Relaxed structures: In0.75Ga0.25As/InP on AlAs0.25Sb0.75(001)

Each layer is strained to the substrate's lattice, and an alloy is one quasirandom cell.

A superlattice of the two layers (As24Ga5In43P24), relaxed in r2SCAN:
96
Lattice="8.5419 0 0 0 8.5419 0 0 0 34.86" pbc="T T T"
Ga 4.269 4.275 0.705
In 0.007 8.537 0.747
In 4.267 8.537 0.701
In 0.007 4.275 0.754
As 6.285 4.275 2.14
As 2.261 4.285 2.16
As 2.16 8.526 2.246
As 6.384 8.537 2.225
In 2.205 2.156 3.706
In 6.338 2.156 3.699
In 6.341 6.385 3.715
In 2.207 6.385 3.763
As 8.539 2.147 5.119
As 8.522 6.399 5.17
As 4.274 2.136 5.334
As 4.301 6.407 5.383
Ga 4.285 0.024 6.69
In 8.513 0.025 6.663
Ga 4.287 4.249 6.681
In 8.513 4.25 6.658
As 2.227 4.27 8.025
As 2.235 0.002 8.055
As 6.291 0.102 8.144
As 6.303 4.178 8.116
In 2.185 2.153 9.562
Ga 6.332 2.159 9.557
In 2.199 6.389 9.561
In 6.344 6.394 9.561
As 8.431 2.138 10.893
As 0 6.41 10.987
As 4.362 2.229 11.072
As 4.273 6.312 11.166
In 4.292 0.024 12.54
In 8.514 0.029 12.473
Ga 4.294 4.249 12.526
In 8.518 4.248 12.47
As 2.221 4.243 13.898
As 6.32 4.266 13.949
As 2.114 0.022 13.996
As 6.423 0.003 14.049
In 2.149 2.159 15.51
In 6.394 2.161 15.529
In 2.15 6.379 15.462
In 6.395 6.379 15.519
As 0.006 2.158 17.028
As 0.016 6.381 17.007
As 4.256 6.401 17.034
As 4.266 2.139 17.056
In 0.006 8.535 18.525
In 0.007 4.275 18.572
In 4.266 4.275 18.576
In 4.267 8.536 18.565
P 2.136 4.272 20.002
P 6.409 4.274 19.989
P 2.127 8.538 19.981
P 6.417 8.537 19.97
In 2.134 2.13 21.413
In 6.412 2.13 21.403
In 2.134 6.41 21.418
In 6.412 6.41 21.411
P 0 2.134 22.834
P 4.275 2.133 22.829
P 0.001 6.406 22.839
P 4.275 6.407 22.833
In 0.002 0 24.258
In 4.275 0 24.255
In 0.002 4.269 24.259
In 4.275 4.269 24.256
P 2.139 0 25.675
P 6.409 -0.001 25.677
P 2.137 4.27 25.682
P 6.41 4.27 25.684
In 2.136 2.13 27.102
In 6.411 2.13 27.103
In 2.136 6.41 27.103
In 6.411 6.41 27.103
P 0.003 2.122 28.53
P 4.274 2.13 28.52
P 0.003 6.419 28.531
P 4.274 6.411 28.521
In 0.002 4.27 29.929
In 4.275 4.27 29.931
In 0.002 0 29.983
In 4.274 0 29.95
P 2.136 4.269 31.342
P 6.411 4.268 31.346
P 2.156 0.001 31.397
P 6.391 0.001 31.401
In 2.153 2.16 32.793
In 6.394 2.16 32.801
In 2.153 6.381 32.789
In 6.394 6.381 32.793
P 0.006 2.138 34.197
P 4.271 6.297 34.243
P 0.004 6.403 34.187
P 4.269 2.244 34.253
